Relaxed structures from a DFT study of interstitial H in amorphous In-Zn oxide (In:Zn = 5:1)

They can include metastable forms and reference structures, such as a clean host or a free molecule. Learned potentials proposed many of the starting structures, and made any amorphous part.

A periodic cell (HIn60O102Zn12, charge -1), relaxed in r2SCAN:
175
Lattice="13.2377 0 0 0 13.2377 0 0 0 13.2377" pbc="T T T"
O 12.144 4.313 0.043
O 0.373 9.685 0.031
H 0.676 7.457 0.114
In 3.203 12.828 0.103
In 3.306 5.533 0.151
O 5.255 6.366 0.173
O 9.402 0.969 0.287
O 11.028 7.298 0.256
In 5.733 8.34 0.372
O 5.004 11.852 0.408
O 12.298 0.855 0.477
In 12.87 6.177 0.555
O 6.815 1.828 0.693
O 3.648 8.977 0.82
In 7.576 13.139 0.801
In 13.134 2.697 0.975
In 11.623 9.338 1.047
O 3.744 1.27 1.109
In 8.967 7.052 1.062
Zn 0.75 11.37 1.06
O 4.441 3.94 1.245
O 9.111 11.606 1.175
In 10.78 13.014 1.333
O 7.636 4.352 1.377
O 2.134 6.17 1.724
O 12.162 11.38 1.829
In 5.836 5.381 1.925
O 1.579 3.278 1.995
O 9.439 8.962 2.039
O 6.287 9.53 1.954
O 2.537 11.716 2.052
In 4.697 10.986 2.294
O 7.253 6.953 2.393
In 2.961 7.966 2.521
O 6.743 12.042 2.51
In 3.497 2.526 2.681
O 11.919 2.745 2.715
In 7.287 2.781 2.684
O 12.753 5.785 2.692
In 8.163 10.507 2.774
O 9.857 6.249 2.855
O 12.057 8.975 3.026
O 8.129 0.931 3.158
In 11.019 4.554 3.205
O 4.53 6.675 3.158
In 1.436 4.805 3.345
O 11.085 0.142 3.369
O 5.459 1.906 3.576
In 5.978 8.235 3.631
O 9.11 3.549 3.768
O 6.41 4.5 3.832
O 1.585 8.802 3.777
O 4.199 9.409 3.784
In 10.224 8.384 3.9
In 11.854 11.43 3.949
O 2.268 1.334 4.011
In 13.011 1.49 4.026
In 8.123 5.708 4.024
In 13.21 7.528 4.007
In 2.461 12.506 4.01
In 6.418 0.105 4.138
In 9.783 1.545 4.236
O 4.629 12.15 4.178
O 3.376 4.055 4.254
O 9.791 10.611 4.3
O 0.277 12.77 4.488
O 7.118 9.732 4.731
O 0.567 3.315 4.892
O 1.241 6.161 4.862
In 4.648 5.663 5.07
O 6.409 6.937 5.224
O 9.06 7.238 5.228
Zn 5.458 2.758 5.318
O 11.025 4.885 5.258
O 11.697 7.928 5.416
Zn 5.556 10.898 5.447
O 11.488 2.027 5.463
In 2.774 9.306 5.48
In 2.384 2.671 5.728
O 2.221 11.316 5.676
O 9.455 0.206 5.911
O 7.212 2.037 5.974
O 12.091 11.035 6.035
O 6.98 12.279 5.97
In 9.061 11.334 6.184
In 12.415 3.838 6.336
O 3.556 7.187 6.251
In 7.608 8.31 6.32
O 5.609 4.388 6.481
In 10.587 6.397 6.527
O 4.162 1.931 6.569
O 4.588 9.901 6.747
In 0.587 12.2 6.7
O 1.072 8.575 6.776
In 1.638 6.22 6.885
In 7.764 3.7 7.043
In 12.266 9.236 7.018
O 1.43 1.04 7.089
O 2.507 4.304 7.085
In 10.745 1.206 7.223
O 9.096 9.492 7.202
In 7.711 0.561 7.368
O 8.767 5.461 7.372
O 12.792 5.584 7.379
Zn 4.768 8.006 7.529
Zn 3.271 0.742 7.833
O 11.227 7.628 8.043
O 12.245 0.019 8.053
O 9.117 2.288 8.112
O 11.863 2.832 8.114
In 4.328 3.782 8.058
O 6.61 7.801 8.07
O 9.055 12.269 8.209
O 1.172 11.004 8.37
Zn 4.541 10.787 8.509
In 1.813 8.988 8.723
In 0.29 1.737 8.771
O 6.734 4.011 8.905
In 7.383 6.038 8.904
O 1.394 6.893 8.909
O 11.551 10.147 8.964
O 3.6 12.463 8.951
O 3.864 8.859 9.108
In 9.902 8.868 9.143
O 3.915 2.131 9.285
In 12.534 6.4 9.349
O 6.835 0.757 9.352
O 4.05 5.401 9.394
In 11.155 12.124 9.434
Zn 10.325 3.183 9.562
O 1.146 3.45 9.777
O 5.928 11.41 9.762
Zn 4.931 0.421 9.899
O 8.889 7.157 9.974
In 7.907 12.082 10.039
Zn 7.252 2.524 10.084
O 1.35 0.629 10.204
O 11.115 4.894 10.217
In 1.777 11.777 10.242
In 2.183 5.488 10.335
O 8.572 9.961 10.447
Zn 4.439 7.625 10.524
O 6.16 6.57 10.578
O 11.564 7.903 10.636
O 1.179 9.441 10.638
O 11.716 1.879 10.773
O 12.751 11.891 10.815
O 9.769 12.713 10.844
Zn 5.214 4.842 10.899
In 2.576 2.281 10.96
In 7.364 8.262 10.951
O 8.951 2.788 11.067
O 0.297 5.716 11.188
In 12.463 9.778 11.243
In 12.759 3.757 11.277
In 10.362 6.436 11.523
O 5.508 9.03 11.64
O 3.198 10.963 11.622
O 4.134 0.885 11.696
Zn 10.014 1.205 11.725
O 6.231 3.4 11.662
O 2.971 7.089 11.744
In 5.306 11.114 11.729
O 3.374 4.173 11.787
In 13.132 0.491 11.866
O 7.337 11.902 12.189
O 0.906 2.404 12.337
In 2.283 9.086 12.416
O 10.889 10.171 12.54
O 8.836 5.686 12.634
In 8.892 10.487 12.599
In 8.079 3.696 12.75
O 1.296 12.495 12.798
O 7.93 8.542 12.957
In 4.99 2.359 13.079

A periodic cell (HIn60O102Zn12, charge -1), relaxed in HSE06:
175
Lattice="13.2377 0 0 0 13.2377 0 0 0 13.2377" pbc="T T T"
O 12.186 4.306 0.028
O 0.367 9.685 0.023
In 3.305 5.543 0.14
H 0.658 7.385 0.1
In 3.193 12.876 0.144
O 5.241 6.373 0.18
O 11.004 7.29 0.229
O 9.462 0.911 0.286
In 5.701 8.34 0.382
O 4.92 11.793 0.389
O 12.372 0.804 0.52
In 12.815 6.173 0.618
O 6.841 1.798 0.7
O 3.608 8.943 0.816
In 7.637 13.138 0.798
In 13.145 2.692 0.973
In 11.642 9.332 1.028
In 8.965 7.068 1.064
Zn 0.751 11.363 1.066
O 3.815 1.26 1.158
O 4.442 3.935 1.233
O 9.139 11.587 1.189
O 7.611 4.338 1.35
In 10.819 12.989 1.344
O 2.149 6.132 1.731
In 5.829 5.379 1.917
O 12.169 11.342 1.917
O 6.257 9.525 1.952
O 1.57 3.208 2.052
O 9.408 8.96 2.07
O 2.517 11.733 2.066
In 4.667 10.965 2.283
O 7.238 6.956 2.365
In 2.955 7.934 2.519
O 6.75 12.032 2.461
In 3.526 2.535 2.701
In 7.298 2.784 2.673
O 11.919 2.763 2.691
O 12.751 5.72 2.704
O 9.835 6.203 2.821
In 8.155 10.505 2.772
O 12.049 8.757 2.914
O 8.111 0.929 3.166
In 10.993 4.531 3.226
O 4.535 6.67 3.153
In 1.439 4.774 3.345
O 11.05 0.18 3.375
O 5.493 1.923 3.604
In 5.965 8.234 3.615
O 9.101 3.533 3.77
O 6.421 4.511 3.808
O 1.586 8.72 3.795
O 4.182 9.394 3.772
In 10.241 8.408 3.892
In 12.928 1.529 4.039
In 8.111 5.73 3.99
In 13.202 7.466 4.02
In 11.828 11.54 4.013
In 2.459 12.532 4.004
In 6.39 0.084 4.074
O 2.398 1.333 4.056
O 4.627 12.127 4.137
In 9.717 1.536 4.283
O 3.373 4.071 4.256
O 9.803 10.629 4.318
O 0.272 12.859 4.499
O 7.113 9.73 4.719
O 0.56 3.264 4.923
O 1.177 6.084 4.89
In 4.673 5.653 5.057
O 6.427 6.934 5.18
O 9.078 7.242 5.19
O 11.054 4.918 5.259
Zn 5.501 2.739 5.362
O 11.702 7.967 5.407
Zn 5.545 10.899 5.435
O 11.42 2.08 5.462
In 2.755 9.313 5.463
O 2.191 11.315 5.627
In 2.397 2.661 5.723
O 9.476 0.189 5.946
O 6.963 12.312 5.924
O 7.264 2.067 6.031
O 12.171 11.042 6.027
O 3.552 7.165 6.222
In 8.982 11.33 6.182
In 12.429 3.867 6.344
In 7.619 8.29 6.284
O 5.608 4.394 6.493
In 10.588 6.424 6.513
O 4.17 1.958 6.598
O 4.553 9.922 6.734
In 0.623 12.21 6.716
O 1.081 8.603 6.788
In 1.651 6.212 6.883
In 12.279 9.246 7.009
O 1.438 1.02 7.116
In 7.799 3.715 7.094
O 2.473 4.283 7.086
In 10.755 1.237 7.23
O 9.068 9.487 7.185
In 7.709 0.558 7.382
O 8.77 5.491 7.355
O 12.788 5.603 7.387
Zn 4.747 8.022 7.498
Zn 3.275 0.766 7.86
In 4.294 3.786 8.037
O 11.226 7.652 8.025
O 6.593 7.783 7.998
O 12.226 0.033 8.061
O 9.152 2.295 8.148
O 11.905 2.834 8.103
O 8.945 12.23 8.192
O 1.207 11.022 8.384
Zn 4.532 10.793 8.524
In 1.814 8.993 8.731
In 0.303 1.733 8.781
O 6.788 4.05 8.93
In 7.38 6.076 8.883
O 1.408 6.899 8.883
O 11.524 10.169 8.937
O 3.621 12.485 8.966
O 3.86 8.862 9.09
In 9.888 8.885 9.12
O 3.92 2.156 9.303
In 12.538 6.417 9.338
O 6.834 0.768 9.361
O 4.046 5.383 9.376
In 11.174 12.132 9.443
Zn 10.35 3.188 9.59
O 1.151 3.429 9.786
O 5.926 11.406 9.79
Zn 4.931 0.45 9.919
O 8.883 7.178 9.956
In 7.895 12.063 10.049
Zn 7.268 2.532 10.089
O 1.353 0.629 10.217
O 11.119 4.908 10.23
In 1.788 11.789 10.25
In 2.194 5.514 10.324
Zn 4.452 7.665 10.529
O 8.578 9.947 10.47
O 6.161 6.593 10.556
O 11.551 7.918 10.615
O 1.135 9.401 10.628
O 11.734 1.895 10.803
O 12.749 11.893 10.829
O 9.757 12.746 10.78
Zn 5.212 4.846 10.873
In 2.58 2.302 10.967
In 7.392 8.238 11.001
O 8.951 2.804 11.101
O 0.303 5.718 11.123
In 12.45 9.779 11.241
In 12.788 3.769 11.275
In 10.366 6.45 11.505
O 3.194 10.884 11.543
O 4.123 0.921 11.727
Zn 10.014 1.211 11.719
O 6.222 3.412 11.672
O 2.976 7.105 11.732
O 5.537 9.027 11.659
In 5.286 11.096 11.731
O 3.346 4.21 11.775
In 13.158 0.493 11.88
O 7.341 11.89 12.212
O 0.919 2.397 12.348
In 2.264 9.082 12.395
O 8.814 5.743 12.607
O 10.891 10.181 12.552
In 8.889 10.478 12.617
In 8.061 3.78 12.71
O 1.332 12.47 12.778
O 7.931 8.557 12.984
In 5.029 2.349 13.105

A periodic cell (In60O102Zn12), relaxed in r2SCAN:
174
Lattice="13.2377 0 0 0 13.2377 0 0 0 13.2377" pbc="T T T"
In 3.099 5.492 0.092
O 5.096 6.388 0.144
O 0.443 9.486 0.1
In 3.193 12.865 0.078
O 12.056 4.249 0.168
O 9.389 1 0.293
O 11.325 7.256 0.33
In 5.704 8.329 0.36
O 5.01 11.923 0.404
O 12.304 0.839 0.5
In 13.064 6.072 0.648
O 6.742 1.83 0.711
O 3.675 9.081 0.834
In 7.548 13.163 0.795
O 3.636 1.36 1.036
In 13.153 2.657 1.036
In 8.963 7.087 1.069
In 11.665 9.315 1.069
Zn 0.783 11.284 1.056
O 9.119 11.619 1.148
O 4.345 3.991 1.239
O 7.585 4.394 1.319
In 10.766 13.028 1.351
O 1.839 6.466 1.482
O 12.17 11.373 1.775
O 1.594 3.499 1.907
In 5.754 5.407 1.861
O 6.276 9.544 1.921
O 9.482 8.957 2.021
O 2.526 11.728 2.048
O 7.188 6.972 2.331
In 4.681 11.003 2.259
In 2.888 8.06 2.485
O 6.743 12.048 2.498
In 7.242 2.802 2.636
In 3.453 2.565 2.656
In 8.146 10.499 2.725
O 11.947 2.741 2.772
O 12.731 5.814 2.778
O 9.822 6.26 2.83
O 8.1 0.956 3.14
O 4.401 6.688 3.106
O 12.053 9.07 3.102
In 10.978 4.553 3.152
O 11.078 0.125 3.389
In 1.337 4.782 3.457
O 5.41 1.926 3.558
In 5.91 8.243 3.58
O 9.083 3.553 3.696
O 6.354 4.526 3.767
O 1.557 8.867 3.815
O 4.169 9.438 3.774
In 10.203 8.425 3.917
In 11.863 11.374 3.927
O 2.169 1.357 3.958
In 8.068 5.72 3.958
In 2.442 12.511 4.009
In 6.391 0.126 4.108
In 12.973 1.442 4.078
In 13.2 7.576 4.055
O 4.606 12.173 4.15
In 9.752 1.553 4.225
O 3.313 4.061 4.263
O 9.762 10.625 4.269
O 0.261 12.724 4.511
O 7.077 9.738 4.675
O 0.531 3.317 4.925
O 1.302 6.236 4.862
In 4.602 5.668 5.032
O 10.955 4.879 5.221
O 6.351 6.941 5.161
O 9.002 7.249 5.186
Zn 5.433 2.758 5.312
O 11.666 7.949 5.439
Zn 5.532 10.917 5.41
O 11.449 2.01 5.494
In 2.781 9.319 5.505
In 2.353 2.66 5.743
O 2.229 11.334 5.704
O 9.417 0.233 5.902
O 7.201 2.071 5.955
O 6.954 12.301 5.95
O 12.059 11.027 6.055
In 9.026 11.383 6.133
In 12.326 3.828 6.314
O 3.549 7.191 6.278
In 7.534 8.33 6.252
O 4.132 1.911 6.538
O 5.576 4.396 6.456
In 10.526 6.417 6.468
O 4.612 9.899 6.737
In 0.565 12.204 6.715
O 1.054 8.512 6.84
In 1.651 6.213 6.905
In 7.755 3.716 7.048
O 1.372 1.078 7.116
O 2.478 4.295 7.116
In 12.263 9.251 7.06
O 9.02 9.534 7.116
In 10.696 1.197 7.26
O 12.764 5.619 7.264
In 7.68 0.587 7.351
O 8.798 5.459 7.394
Zn 4.786 8.001 7.534
Zn 3.235 0.758 7.831
O 11.117 7.652 8.034
O 6.642 7.79 8.045
O 12.212 0.039 8.089
O 9.092 2.296 8.127
O 11.834 2.872 8.136
In 4.326 3.814 8.067
O 9.066 12.291 8.21
O 1.087 10.962 8.364
Zn 4.531 10.801 8.498
In 0.243 1.78 8.829
In 1.806 8.951 8.763
O 6.741 4.053 8.901
In 7.453 6.066 8.926
O 3.542 12.456 8.918
O 1.301 6.813 9.011
In 9.736 8.954 9.014
O 11.488 10.094 9.042
O 3.861 8.863 9.087
In 12.446 6.395 9.17
O 6.84 0.801 9.338
O 3.885 2.139 9.253
O 4.065 5.443 9.409
In 11.146 12.11 9.457
Zn 10.469 3.183 9.646
O 5.889 11.512 9.754
Zn 4.926 0.398 9.878
O 1.115 3.573 9.878
O 8.997 7.201 10.015
In 7.891 12.143 10.028
Zn 7.324 2.559 10.059
O 1.338 0.651 10.202
In 1.776 11.78 10.216
O 11.392 4.931 10.342
In 2.222 5.51 10.409
O 8.521 10 10.42
Zn 4.509 7.643 10.498
O 6.232 6.578 10.591
O 1.222 9.522 10.648
O 11.941 7.722 10.717
O 11.778 1.901 10.802
O 12.736 11.872 10.832
Zn 5.265 4.856 10.907
O 9.769 12.697 10.892
In 2.595 2.28 10.961
In 7.435 8.244 11.021
O 9.043 2.852 11.051
In 12.486 9.733 11.218
In 12.885 3.777 11.479
In 10.541 6.501 11.608
O 5.56 9.053 11.631
O 3.248 10.994 11.585
O 4.151 0.889 11.67
Zn 10.046 1.217 11.744
O 6.325 3.417 11.65
O 3.015 7.186 11.672
In 5.338 11.14 11.741
O 3.537 4.084 11.781
In 13.153 0.456 11.897
O 0.939 5.442 12.13
O 7.345 11.936 12.178
O 0.969 2.314 12.408
In 2.371 9.138 12.386
O 10.882 9.978 12.494
In 8.94 10.559 12.549
O 8.959 5.76 12.642
In 8.146 3.763 12.723
O 1.302 12.394 12.771
In 4.96 2.435 13.036
O 7.975 8.583 12.992

A periodic cell (HIn60O102Zn12, charge +1), relaxed in r2SCAN:
175
Lattice="13.2377 0 0 0 13.2377 0 0 0 13.2377" pbc="T T T"
O 5.069 6.25 0.058
O 0.421 9.5 0.085
In 3.161 12.85 0.076
O 12.187 4.265 0.162
O 9.432 0.992 0.305
O 11.272 7.266 0.322
In 5.675 8.244 0.322
O 5.009 11.986 0.413
In 3.066 5.189 0.492
O 12.388 0.909 0.567
O 6.789 1.783 0.713
In 12.997 6.128 0.728
O 3.704 9.078 0.83
In 7.603 13.129 0.819
O 3.516 1.398 1.008
In 0.105 2.701 1.012
In 9.014 7.093 1.042
Zn 0.777 11.283 1.048
In 11.654 9.336 1.074
O 9.173 11.607 1.146
O 1.783 6.645 1.24
O 4.54 3.86 1.309
O 7.667 4.365 1.314
In 10.825 13.05 1.339
O 1.794 3.793 1.757
In 5.863 5.382 1.83
O 12.167 11.381 1.781
O 6.267 9.498 1.865
O 9.507 8.943 2.037
O 2.517 11.709 2.034
In 4.676 10.959 2.213
O 7.206 6.975 2.277
In 2.879 8.044 2.459
O 6.752 11.989 2.477
In 7.305 2.768 2.622
In 3.538 2.52 2.714
In 8.153 10.46 2.692
O 12.737 5.833 2.826
O 9.83 6.232 2.821
O 12.427 2.99 2.865
O 4.394 6.617 3.012
O 8.101 0.885 3.125
O 12.085 9.06 3.103
In 10.991 4.529 3.164
O 11.154 0.205 3.37
In 5.9 8.223 3.535
O 5.462 1.908 3.566
O 9.209 3.425 3.577
In 1.184 4.595 3.574
O 6.449 4.496 3.753
O 1.579 8.841 3.817
O 4.172 9.399 3.752
O 2.133 1.373 3.906
In 8.084 5.764 3.944
In 10.235 8.454 3.939
In 11.876 11.38 3.937
In 2.451 12.51 3.994
In 6.385 0.076 4.076
In 13.006 1.414 4.126
In 13.232 7.566 4.098
O 4.603 12.14 4.099
In 9.72 1.48 4.261
O 3.299 4.013 4.274
O 9.779 10.644 4.256
O 0.282 12.695 4.533
O 7.08 9.714 4.642
O 1.326 6.174 4.851
In 4.598 5.62 5.005
O 0.59 3.249 5.13
O 6.351 6.911 5.101
O 10.893 4.861 5.24
O 9.013 7.265 5.181
Zn 5.494 2.687 5.362
Zn 5.539 10.907 5.377
O 11.44 2.004 5.484
O 11.682 7.952 5.458
In 2.803 9.314 5.499
O 2.266 11.331 5.698
In 2.451 2.638 5.826
O 9.448 0.187 5.919
O 7.311 2.084 5.927
O 6.957 12.302 5.937
O 12.074 11.013 6.064
In 9.002 11.366 6.119
O 3.58 7.17 6.242
In 7.506 8.31 6.226
In 12.264 3.81 6.344
O 4.189 1.684 6.416
O 5.59 4.352 6.439
In 10.526 6.437 6.474
O 4.644 9.9 6.716
In 0.597 12.182 6.72
O 1.089 8.499 6.827
In 1.697 6.178 6.895
In 7.806 3.731 7.043
O 1.414 1.047 7.132
In 12.311 9.252 7.083
O 8.995 9.522 7.081
O 2.64 4.31 7.156
O 12.782 5.612 7.215
In 10.726 1.165 7.263
In 7.69 0.591 7.352
O 8.816 5.481 7.435
Zn 4.789 8.007 7.502
Zn 3.296 0.723 7.816
O 6.638 7.755 8.022
O 12.234 0.021 8.102
O 9.137 2.299 8.111
O 11.139 7.662 8.054
O 11.854 2.842 8.161
In 4.462 3.939 8.204
O 9.052 12.289 8.219
O 1.071 10.939 8.366
Zn 4.529 10.807 8.49
In 0.287 1.773 8.806
In 1.812 8.93 8.777
O 6.742 4.051 8.864
O 3.518 12.442 8.941
In 7.453 6.064 8.967
O 1.315 6.791 8.98
O 3.876 8.899 9.039
In 9.712 8.992 8.965
In 12.453 6.335 9.115
O 11.488 10.082 9.084
O 3.902 2.178 9.221
O 6.825 0.828 9.33
In 11.14 12.111 9.469
Zn 10.377 3.161 9.598
O 4.154 5.502 9.573
O 5.865 11.548 9.777
Zn 4.916 0.377 9.878
O 1.091 3.634 9.894
O 9.032 7.249 10.009
In 7.872 12.165 10.033
Zn 7.186 2.595 10.102
O 1.339 0.681 10.227
In 1.758 11.787 10.227
O 11.297 4.916 10.274
Zn 4.533 7.681 10.435
O 8.519 10.036 10.389
In 2.265 5.59 10.47
O 6.299 6.629 10.635
O 1.226 9.561 10.644
O 11.72 1.9 10.837
O 12.119 7.622 10.775
O 12.724 11.9 10.845
In 2.607 2.337 10.934
O 9.757 12.673 10.913
O 8.959 2.821 11.031
In 7.462 8.304 11.025
In 12.494 9.746 11.207
In 12.776 3.763 11.407
Zn 5.193 5.122 11.352
In 10.511 6.534 11.543
H 0.058 6.648 11.474
O 3.006 7.299 11.561
O 5.567 9.066 11.636
O 3.235 11.027 11.634
O 4.139 0.917 11.653
Zn 10 1.212 11.734
O 6.237 3.486 11.704
O 0.528 5.837 11.827
In 5.332 11.144 11.771
In 13.135 0.494 11.908
O 3.317 4.215 11.894
O 7.346 11.937 12.19
O 0.968 2.397 12.355
In 2.365 9.128 12.395
O 10.878 9.919 12.464
In 8.968 10.592 12.523
O 8.967 5.758 12.61
In 8.142 3.779 12.693
O 1.264 12.42 12.772
O 8.013 8.595 12.989
In 5.011 2.308 13.062

A periodic cell (HIn60O102Zn12, charge +1), relaxed in HSE06:
175
Lattice="13.2377 0 0 0 13.2377 0 0 0 13.2377" pbc="T T T"
O 12.225 4.252 0.146
O 5.044 6.23 0.075
O 0.428 9.514 0.081
In 3.166 12.883 0.094
O 9.478 0.919 0.302
O 11.287 7.274 0.315
In 5.578 8.22 0.328
O 4.953 11.931 0.392
In 3.054 5.131 0.524
O 12.428 0.876 0.573
In 12.988 6.113 0.727
O 6.796 1.723 0.751
O 3.641 9.051 0.823
In 7.655 13.106 0.822
In 0.107 2.686 1.01
Zn 0.792 11.29 1.039
O 3.575 1.381 1.057
In 9.027 7.105 1.065
In 11.687 9.331 1.077
O 9.19 11.573 1.17
O 4.547 3.844 1.319
O 7.638 4.331 1.276
O 1.775 6.588 1.25
In 10.864 13.013 1.337
O 1.8 3.752 1.779
In 5.868 5.361 1.832
O 6.225 9.475 1.834
O 12.192 11.364 1.826
O 2.511 11.726 2.041
O 9.479 8.927 2.101
In 4.652 10.944 2.204
O 7.183 6.974 2.251
In 2.863 8.004 2.449
O 6.744 11.963 2.444
In 7.354 2.752 2.615
In 3.565 2.517 2.745
In 8.133 10.447 2.69
O 12.722 5.799 2.813
O 9.793 6.154 2.791
O 12.463 2.986 2.869
O 4.393 6.605 3.012
O 8.094 0.853 3.143
O 12.08 9.007 3.082
In 10.981 4.496 3.178
O 11.169 0.193 3.362
O 9.276 3.315 3.506
In 5.877 8.225 3.513
O 5.489 1.922 3.594
In 1.164 4.566 3.573
O 6.511 4.487 3.739
O 4.15 9.387 3.727
O 1.577 8.757 3.823
O 2.169 1.379 3.932
In 8.058 5.829 3.924
In 6.365 0.063 4.027
In 10.244 8.537 3.988
In 11.885 11.426 3.964
In 2.451 12.525 3.986
In 13.01 1.432 4.149
In 13.204 7.522 4.078
O 4.595 12.134 4.067
In 9.729 1.423 4.257
O 3.294 4.029 4.275
O 9.784 10.675 4.286
O 0.289 12.733 4.549
O 7.068 9.708 4.619
O 1.242 6.12 4.876
In 4.589 5.63 5.011
O 0.589 3.236 5.148
O 6.349 6.922 5.064
O 10.883 4.853 5.248
O 9.026 7.286 5.16
Zn 5.526 2.7 5.39
Zn 5.526 10.916 5.366
O 11.436 2.011 5.481
O 11.684 7.949 5.454
In 2.784 9.31 5.474
O 2.249 11.315 5.651
In 2.457 2.658 5.827
O 9.462 0.184 5.941
O 6.939 12.327 5.899
O 7.323 2.108 5.999
O 12.151 10.991 6.047
In 8.936 11.378 6.125
O 3.551 7.172 6.214
In 7.506 8.306 6.199
In 12.265 3.821 6.345
O 5.57 4.387 6.446
O 4.187 1.751 6.455
In 10.521 6.439 6.463
O 4.615 9.92 6.699
In 0.63 12.176 6.721
In 1.674 6.183 6.895
O 1.085 8.514 6.852
O 1.417 1.042 7.144
In 7.844 3.732 7.092
In 12.309 9.239 7.069
O 8.971 9.523 7.068
O 2.615 4.326 7.156
O 12.748 5.618 7.23
In 10.735 1.19 7.256
In 7.683 0.588 7.368
O 8.804 5.505 7.418
Zn 4.763 8.032 7.469
Zn 3.291 0.766 7.843
O 6.611 7.74 7.96
O 11.126 7.68 8.037
O 12.214 0.028 8.098
O 9.172 2.306 8.14
O 11.888 2.841 8.152
In 4.437 3.947 8.187
O 8.937 12.253 8.189
O 1.128 10.972 8.374
Zn 4.522 10.822 8.496
In 0.298 1.771 8.806
In 1.809 8.94 8.785
O 6.762 4.079 8.873
In 7.432 6.095 8.94
O 3.55 12.477 8.949
O 1.298 6.793 8.977
O 3.867 8.908 9.019
In 9.696 9.007 8.951
In 12.437 6.361 9.114
O 11.467 10.102 9.067
O 3.902 2.211 9.243
O 6.824 0.835 9.343
In 11.166 12.122 9.473
Zn 10.408 3.159 9.618
O 4.14 5.482 9.575
O 5.873 11.536 9.803
Zn 4.922 0.402 9.899
O 1.095 3.63 9.906
O 9.024 7.254 9.986
In 7.869 12.141 10.042
Zn 7.193 2.605 10.104
O 1.346 0.691 10.226
In 1.779 11.803 10.227
O 11.316 4.934 10.287
Zn 4.553 7.721 10.426
O 8.532 10.013 10.413
In 2.265 5.627 10.478
O 6.298 6.644 10.619
O 1.183 9.557 10.629
O 12.082 7.651 10.759
O 12.729 11.914 10.85
O 9.75 12.731 10.825
O 11.734 1.922 10.857
In 2.611 2.362 10.942
O 8.961 2.848 11.054
In 7.498 8.268 11.077
In 12.476 9.765 11.204
Zn 5.169 5.118 11.337
In 12.801 3.767 11.403
In 10.513 6.546 11.533
H 0.045 6.669 11.467
O 3.01 7.346 11.521
O 3.242 10.976 11.569
O 4.134 0.953 11.68
Zn 9.997 1.224 11.732
O 6.229 3.491 11.721
O 5.61 9.054 11.669
O 0.518 5.87 11.818
In 5.334 11.121 11.772
In 13.161 0.5 11.907
O 3.277 4.247 11.899
O 7.367 11.91 12.209
O 0.982 2.389 12.364
In 2.342 9.144 12.365
O 10.909 9.988 12.502
In 8.132 3.868 12.646
O 8.969 5.808 12.604
In 8.965 10.553 12.556
O 1.304 12.419 12.748
O 8.092 8.596 13
In 5.053 2.286 13.097
